Relaxed structures from a DFT study of an ordered alloy with In on 1 of 16 Si sites in Si (Fd-3m); neutral Si15In cell of symmetry F-43m, in tension along [111]

They can include metastable forms, forms that only their symmetry keeps from distorting, and reference structures, such as a clean host or a free molecule. Many lattices were held, and may come from another functional.

The crystal with its guest (Si15In), relaxed in r2SCAN with its tensile strain held at 1% and its other strains free:
{"group": "R3m", "cell": {"a": 7.768, "c": 19.272}, "sites": [["In", "3a", 0, 0, 0.0012], ["Si", "3a", 0, 0, 0.1309], ["Si", "3a", 0, 0, 0.5002], ["Si", "3a", 0, 0, 0.6245], ["Si", "9b", 0.0004, 0.5002, 0.0002], ["Si", "9b", 0.0007, 0.5004, 0.1249], ["Si", "9b", 0.1671, 0.3342, 0.8337], ["Si", "9b", 0.1751, 0.3503, 0.9556]]}

The crystal with its guest (Si15In), relaxed in r2SCAN with its tensile strain held at 2.5% and its other strains free:
{"group": "R3m", "cell": {"a": 7.739, "c": 19.558}, "sites": [["In", "3a", 0, 0, 0.0028], ["Si", "3a", 0, 0, 0.1304], ["Si", "3a", 0, 0, 0.5005], ["Si", "3a", 0, 0, 0.6241], ["Si", "9b", 0.0004, 0.5002, 0.0005], ["Si", "9b", 0.0006, 0.5003, 0.1246], ["Si", "9b", 0.1672, 0.3345, 0.8341], ["Si", "9b", 0.1749, 0.3498, 0.9548]]}

The crystal with its guest (Si15In), relaxed in r2SCAN with its tensile strain held at 5% and its other strains free:
{"group": "R3m", "cell": {"a": 7.699, "c": 20.035}, "sites": [["In", "3a", 0, 0, 0.0049], ["Si", "3a", 0, 0, 0.1302], ["Si", "3a", 0, 0, 0.5008], ["Si", "3a", 0, 0, 0.6235], ["Si", "9b", 0.0005, 0.5003, 0.0007], ["Si", "9b", 0.0006, 0.5003, 0.1242], ["Si", "9b", 0.1672, 0.3344, 0.8347], ["Si", "9b", 0.1744, 0.3488, 0.9539]]}

The crystal with its guest (Si15In), relaxed in r2SCAN with its tensile strain held at 7.5% and its other strains free:
{"group": "R3m", "cell": {"a": 7.669, "c": 20.512}, "sites": [["In", "3a", 0, 0, 0.0067], ["Si", "3a", 0, 0, 0.1303], ["Si", "3a", 0, 0, 0.5009], ["Si", "3a", 0, 0, 0.6231], ["Si", "9b", 0.0005, 0.5003, 0.1239], ["Si", "9b", 0.0008, 0.5004, 0.0007], ["Si", "9b", 0.167, 0.3341, 0.8351], ["Si", "9b", 0.1738, 0.3475, 0.9533]]}

The crystal with its guest (Si15In), relaxed in r2SCAN with its tensile strain held at 10% and its other strains free:
{"group": "R3m", "cell": {"a": 7.646, "c": 20.989}, "sites": [["In", "3a", 0, 0, 0.9917], ["Si", "3a", 0, 0, 0.377], ["Si", "3a", 0, 0, 0.4991], ["Si", "3a", 0, 0, 0.8695], ["Si", "9b", 0.0004, 0.5002, 0.498], ["Si", "9b", 0.013, 0.5065, 0.3805], ["Si", "9b", 0.1669, 0.3338, 0.2094], ["Si", "9b", 0.1672, 0.3344, 0.333]]}

The crystal with its guest (Si15In), relaxed in r2SCAN with its tensile strain held at 12.5% and its other strains free:
{"group": "R3m", "cell": {"a": 7.631, "c": 21.466}, "sites": [["In", "3a", 0, 0, 0.0092], ["Si", "3a", 0, 0, 0.1307], ["Si", "3a", 0, 0, 0.5007], ["Si", "3a", 0, 0, 0.6228], ["Si", "9b", 0.0004, 0.5002, 0.1242], ["Si", "9b", 0.0013, 0.5006, 0.9998], ["Si", "9b", 0.1667, 0.3334, 0.8355], ["Si", "9b", 0.1726, 0.3452, 0.9527]]}

The crystal with its guest (Si15In), relaxed in r2SCAN with its tensile strain held at 15% and its other strains free:
{"group": "R3m", "cell": {"a": 7.618, "c": 21.943}, "sites": [["In", "3a", 0, 0, 0.9895], ["Si", "3a", 0, 0, 0.3771], ["Si", "3a", 0, 0, 0.4994], ["Si", "3a", 0, 0, 0.8689], ["Si", "9b", 0.0112, 0.5056, 0.381], ["Si", "9b", 0.1667, 0.3335, 0.831], ["Si", "9b", 0.1668, 0.3335, 0.2087], ["Si", "9b", 0.1674, 0.3348, 0.3344]]}

The crystal with its guest (Si15In), relaxed in r2SCAN with its tensile strain held at 20% and its other strains free:
{"group": "R3m", "cell": {"a": 7.549, "c": 22.897}, "sites": [["In", "3a", 0, 0, 0.0117], ["Si", "3a", 0, 0, 0.1314], ["Si", "3a", 0, 0, 0.5019], ["Si", "3a", 0, 0, 0.6209], ["Si", "9b", 0.0002, 0.5001, 0.1286], ["Si", "9b", 0.0005, 0.5002, 0.5031], ["Si", "9b", 0.1671, 0.3341, 0.33], ["Si", "9b", 0.1747, 0.3494, 0.9497]]}

The crystal with its guest (Si15In), relaxed in r2SCAN with its tensile strain held at 18.75% and its other strains free:
{"group": "R3m", "cell": {"a": 7.576, "c": 22.659}, "sites": [["In", "3a", 0, 0, 0.0117], ["Si", "3a", 0, 0, 0.1315], ["Si", "3a", 0, 0, 0.501], ["Si", "3a", 0, 0, 0.6221], ["Si", "9b", 0, 0.5, 0.127], ["Si", "9b", 0.0007, 0.5003, 0.9973], ["Si", "9b", 0.0008, 0.5004, 0.5026], ["Si", "9b", 0.1731, 0.3462, 0.951]]}

The crystal with its guest (Si15In), relaxed in r2SCAN with its tensile strain held at 17.5% and its other strains free:
{"group": "R3m", "cell": {"a": 7.593, "c": 22.42}, "sites": [["In", "3a", 0, 0, 0.0111], ["Si", "3a", 0, 0, 0.1313], ["Si", "3a", 0, 0, 0.5011], ["Si", "3a", 0, 0, 0.6221], ["Si", "9b", 0.0001, 0.5001, 0.1264], ["Si", "9b", 0.0004, 0.5002, 0.5027], ["Si", "9b", 0.001, 0.5005, 0.9977], ["Si", "9b", 0.1726, 0.3452, 0.9514]]}

The crystal with its guest (Si15In), relaxed in PBEsol with its tensile strain held at 1% and its other strains free:
{"group": "R3m", "cell": {"a": 7.757, "c": 19.245}, "sites": [["In", "3a", 0, 0, 0.9989], ["Si", "3a", 0, 0, 0.3756], ["Si", "3a", 0, 0, 0.4997], ["Si", "3a", 0, 0, 0.8693], ["Si", "9b", 0.0007, 0.5003, 0.4996], ["Si", "9b", 0.0167, 0.5083, 0.3778], ["Si", "9b", 0.1668, 0.3336, 0.333], ["Si", "9b", 0.167, 0.334, 0.2084]]}

The crystal with its guest (Si15In), relaxed in PBEsol with its tensile strain held at 2.5% and its other strains free:
{"group": "R3m", "cell": {"a": 7.724, "c": 19.531}, "sites": [["In", "3a", 0, 0, 0.0027], ["Si", "3a", 0, 0, 0.1303], ["Si", "3a", 0, 0, 0.5006], ["Si", "3a", 0, 0, 0.6241], ["Si", "9b", 0.0003, 0.5001, 0.0007], ["Si", "9b", 0.0006, 0.5003, 0.1246], ["Si", "9b", 0.1671, 0.3342, 0.8341], ["Si", "9b", 0.1747, 0.3495, 0.9548]]}

The crystal with its guest (Si15In), relaxed in PBEsol with its tensile strain held at 5% and its other strains free:
{"group": "R3m", "cell": {"a": 7.68, "c": 20.007}, "sites": [["In", "3a", 0, 0, 0.0051], ["Si", "3a", 0, 0, 0.1302], ["Si", "3a", 0, 0, 0.501], ["Si", "3a", 0, 0, 0.6235], ["Si", "9b", 0.0005, 0.5003, 0.0009], ["Si", "9b", 0.0006, 0.5003, 0.124], ["Si", "9b", 0.167, 0.3339, 0.8347], ["Si", "9b", 0.174, 0.3481, 0.9539]]}

The crystal with its guest (Si15In), relaxed in PBEsol with its tensile strain held at 7.5% and its other strains free:
{"group": "R3m", "cell": {"a": 7.645, "c": 20.484}, "sites": [["In", "3a", 0, 0, 0.9926], ["Si", "3a", 0, 0, 0.377], ["Si", "3a", 0, 0, 0.4989], ["Si", "3a", 0, 0, 0.8694], ["Si", "9b", 0.013, 0.5065, 0.3802], ["Si", "9b", 0.1667, 0.3335, 0.8315], ["Si", "9b", 0.167, 0.334, 0.2098], ["Si", "9b", 0.1671, 0.3342, 0.3325]]}

The crystal with its guest (Si15In), relaxed in PBEsol with its tensile strain held at 10% and its other strains free:
{"group": "R3m", "cell": {"a": 7.616, "c": 20.96}, "sites": [["In", "3a", 0, 0, 0.9911], ["Si", "3a", 0, 0, 0.3773], ["Si", "3a", 0, 0, 0.4989], ["Si", "3a", 0, 0, 0.8692], ["Si", "9b", 0.0118, 0.5059, 0.3806], ["Si", "9b", 0.167, 0.334, 0.21], ["Si", "9b", 0.167, 0.334, 0.8312], ["Si", "9b", 0.1672, 0.3344, 0.3327]]}

The crystal with its guest (Si15In), relaxed in PBEsol with its tensile strain held at 12.5% and its other strains free:
{"group": "R3m", "cell": {"a": 7.587, "c": 21.436}, "sites": [["In", "3a", 0, 0, 0.0102], ["Si", "3a", 0, 0, 0.1311], ["Si", "3a", 0, 0, 0.5012], ["Si", "3a", 0, 0, 0.6224], ["Si", "9b", 0.0005, 0.5003, 0.1235], ["Si", "9b", 0.001, 0.5005, 0.0004], ["Si", "9b", 0.0012, 0.5006, 0.5024], ["Si", "9b", 0.1725, 0.345, 0.9521]]}

The crystal with its guest (Si15In), relaxed in PBEsol with its tensile strain held at 15% and its other strains free:
{"group": "R3m", "cell": {"a": 7.555, "c": 21.913}, "sites": [["In", "3a", 0, 0, 0.9889], ["Si", "3a", 0, 0, 0.3781], ["Si", "3a", 0, 0, 0.4987], ["Si", "3a", 0, 0, 0.8687], ["Si", "9b", 0.0124, 0.5062, 0.3819], ["Si", "9b", 0.1669, 0.3339, 0.2094], ["Si", "9b", 0.167, 0.334, 0.3331], ["Si", "9b", 0.1676, 0.3351, 0.8308]]}

The crystal with its guest (Si15In), relaxed in PBEsol with its tensile strain held at 20% and its other strains free:
{"group": "R3m", "cell": {"a": 7.5, "c": 22.865}, "sites": [["In", "3a", 0, 0, 0.9888], ["Si", "3a", 0, 0, 0.3797], ["Si", "3a", 0, 0, 0.4974], ["Si", "3a", 0, 0, 0.8692], ["Si", "9b", 0.0016, 0.5008, 0.0016], ["Si", "9b", 0.0187, 0.5093, 0.3841], ["Si", "9b", 0.1669, 0.3339, 0.2057], ["Si", "9b", 0.167, 0.3339, 0.8302]]}

The crystal with its guest (Si15In), relaxed in PBEsol with its tensile strain held at 22.5% and its other strains free:
{"group": "R3m", "cell": {"a": 7.469, "c": 23.342}, "sites": [["In", "3a", 0, 0, 0.9896], ["Si", "3a", 0, 0, 0.3832], ["Si", "3a", 0, 0, 0.4945], ["Si", "3a", 0, 0, 0.8695], ["Si", "9b", 0.0014, 0.5007, 0.4956], ["Si", "9b", 0.0056, 0.5028, 0.0036], ["Si", "9b", 0.0302, 0.5151, 0.387], ["Si", "9b", 0.1672, 0.3343, 0.2015]]}

The crystal with its guest (Si15In), relaxed in PBEsol with its tensile strain held at 17.5% and its other strains free:
{"group": "R3m", "cell": {"a": 7.516, "c": 22.389}, "sites": [["In", "3a", 0, 0, 0.0117], ["Si", "3a", 0, 0, 0.1313], ["Si", "3a", 0, 0, 0.502], ["Si", "3a", 0, 0, 0.6211], ["Si", "9b", 0.0007, 0.5004, 0.1254], ["Si", "9b", 0.002, 0.501, 0.5028], ["Si", "9b", 0.167, 0.3339, 0.3329], ["Si", "9b", 0.1743, 0.3486, 0.9502]]}

The crystal with its guest (Si15In), relaxed in RPBE with its tensile strain held at 1% and its other strains free:
{"group": "R3m", "cell": {"a": 7.859, "c": 19.494}, "sites": [["In", "3a", 0, 0, 0.0011], ["Si", "3a", 0, 0, 0.1311], ["Si", "3a", 0, 0, 0.5002], ["Si", "3a", 0, 0, 0.6244], ["Si", "9b", 0.0006, 0.5003, 0.0002], ["Si", "9b", 0.0007, 0.5004, 0.125], ["Si", "9b", 0.1672, 0.3344, 0.8337], ["Si", "9b", 0.1755, 0.351, 0.9555]]}

The crystal with its guest (Si15In), relaxed in RPBE with its tensile strain held at 2.5% and its other strains free:
{"group": "R3m", "cell": {"a": 7.831, "c": 19.784}, "sites": [["In", "3a", 0, 0, 0.0027], ["Si", "3a", 0, 0, 0.1307], ["Si", "3a", 0, 0, 0.5005], ["Si", "3a", 0, 0, 0.6241], ["Si", "9b", 0.0006, 0.5003, 0.0004], ["Si", "9b", 0.0007, 0.5003, 0.1247], ["Si", "9b", 0.1673, 0.3346, 0.8341], ["Si", "9b", 0.1753, 0.3505, 0.9547]]}

The crystal with its guest (Si15In), relaxed in RPBE with its tensile strain held at 5% and its other strains free:
{"group": "R3m", "cell": {"a": 7.792, "c": 20.266}, "sites": [["In", "3a", 0, 0, 0.0049], ["Si", "3a", 0, 0, 0.1305], ["Si", "3a", 0, 0, 0.5008], ["Si", "3a", 0, 0, 0.6236], ["Si", "9b", 0.0006, 0.5003, 0.1243], ["Si", "9b", 0.0007, 0.5004, 0.0006], ["Si", "9b", 0.1673, 0.3346, 0.8346], ["Si", "9b", 0.1747, 0.3494, 0.9539]]}

The crystal with its guest (Si15In), relaxed in RPBE with its tensile strain held at 7.5% and its other strains free:
{"group": "R3m", "cell": {"a": 7.762, "c": 20.749}, "sites": [["In", "3a", 0, 0, 0.0068], ["Si", "3a", 0, 0, 0.1306], ["Si", "3a", 0, 0, 0.5009], ["Si", "3a", 0, 0, 0.6233], ["Si", "9b", 0.0006, 0.5003, 0.1241], ["Si", "9b", 0.001, 0.5005, 0.0005], ["Si", "9b", 0.1671, 0.3343, 0.835], ["Si", "9b", 0.1741, 0.3482, 0.9532]]}

The crystal with its guest (Si15In), relaxed in RPBE with its tensile strain held at 10% and its other strains free:
{"group": "R3m", "cell": {"a": 7.743, "c": 21.232}, "sites": [["In", "3a", 0, 0, 0.9919], ["Si", "3a", 0, 0, 0.377], ["Si", "3a", 0, 0, 0.4992], ["Si", "3a", 0, 0, 0.869], ["Si", "9b", 0.0005, 0.5003, 0.498], ["Si", "9b", 0.0137, 0.5069, 0.3804], ["Si", "9b", 0.1669, 0.3339, 0.2093], ["Si", "9b", 0.1673, 0.3345, 0.3332]]}

The crystal with its guest (Si15In), relaxed in RPBE with its tensile strain held at 12.5% and its other strains free:
{"group": "R3m", "cell": {"a": 7.729, "c": 21.714}, "sites": [["In", "3a", 0, 0, 0.0091], ["Si", "3a", 0, 0, 0.1311], ["Si", "3a", 0, 0, 0.5007], ["Si", "3a", 0, 0, 0.623], ["Si", "9b", 0.0005, 0.5003, 0.1244], ["Si", "9b", 0.0015, 0.5007, 0.9996], ["Si", "9b", 0.1668, 0.3337, 0.8354], ["Si", "9b", 0.1731, 0.3462, 0.9526]]}

The crystal with its guest (Si15In), relaxed in RPBE with its tensile strain held at 15% and its other strains free:
{"group": "R3m", "cell": {"a": 7.707, "c": 22.197}, "sites": [["In", "3a", 0, 0, 0.0103], ["Si", "3a", 0, 0, 0.1314], ["Si", "3a", 0, 0, 0.5006], ["Si", "3a", 0, 0, 0.6227], ["Si", "9b", 0.0002, 0.5001, 0.5022], ["Si", "9b", 0.0004, 0.5002, 0.1252], ["Si", "9b", 0.0013, 0.5006, 0.9989], ["Si", "9b", 0.1731, 0.3462, 0.952]]}

The crystal with its guest (Si15In), relaxed in RPBE with its tensile strain held at 17.5% and its other strains free:
{"group": "R3m", "cell": {"a": 7.677, "c": 22.679}, "sites": [["In", "3a", 0, 0, 0.0109], ["Si", "3a", 0, 0, 0.1316], ["Si", "3a", 0, 0, 0.5012], ["Si", "3a", 0, 0, 0.6219], ["Si", "9b", 0.0002, 0.5001, 0.9978], ["Si", "9b", 0.0003, 0.5002, 0.1269], ["Si", "9b", 0.0004, 0.5002, 0.5025], ["Si", "9b", 0.1743, 0.3487, 0.9509]]}

The crystal with its guest (Si15In), relaxed in RPBE with its tensile strain held at 20% and its other strains free:
{"group": "R3m", "cell": {"a": 7.647, "c": 23.162}, "sites": [["In", "3a", 0, 0, 0.989], ["Si", "3a", 0, 0, 0.3805], ["Si", "3a", 0, 0, 0.4969], ["Si", "3a", 0, 0, 0.8681], ["Si", "9b", 0.0004, 0.5002, 0.4964], ["Si", "9b", 0.0017, 0.5008, 0.0044], ["Si", "9b", 0.0201, 0.51, 0.3847], ["Si", "9b", 0.1669, 0.3338, 0.203]]}

The crystal with its guest (Si15In), relaxed in RPBE with its tensile strain held at 18.75% and its other strains free:
{"group": "R3m", "cell": {"a": 7.66, "c": 22.92}, "sites": [["In", "3a", 0, 0, 0.011], ["Si", "3a", 0, 0, 0.1318], ["Si", "3a", 0, 0, 0.5022], ["Si", "3a", 0, 0, 0.6208], ["Si", "9b", 0, 0.5, 0.503], ["Si", "9b", 0.0004, 0.5002, 0.1286], ["Si", "9b", 0.167, 0.334, 0.33], ["Si", "9b", 0.1755, 0.3509, 0.9497]]}

The crystal with its guest (Si15In), relaxed in RPBE with its tensile strain held at 18.12% and its other strains free:
{"group": "R3m", "cell": {"a": 7.672, "c": 22.799}, "sites": [["In", "3a", 0, 0, 0.0108], ["Si", "3a", 0, 0, 0.1317], ["Si", "3a", 0, 0, 0.5017], ["Si", "3a", 0, 0, 0.6214], ["Si", "9b", 0, 0.5, 0.5028], ["Si", "9b", 0.0003, 0.5002, 0.1278], ["Si", "9b", 0.1667, 0.3335, 0.3305], ["Si", "9b", 0.1749, 0.3497, 0.9504]]}

The crystal with its guest (Si15In), relaxed in RPBE with its tensile strain held at 16.37% and its other strains free:
{"group": "R3m", "cell": {"a": 7.693, "c": 22.461}, "sites": [["In", "3a", 0, 0, 0.0106], ["Si", "3a", 0, 0, 0.1315], ["Si", "3a", 0, 0, 0.5012], ["Si", "3a", 0, 0, 0.6221], ["Si", "9b", 0.0001, 0.5001, 0.5025], ["Si", "9b", 0.0003, 0.5002, 0.1262], ["Si", "9b", 0.0009, 0.5004, 0.9981], ["Si", "9b", 0.1736, 0.3472, 0.9514]]}
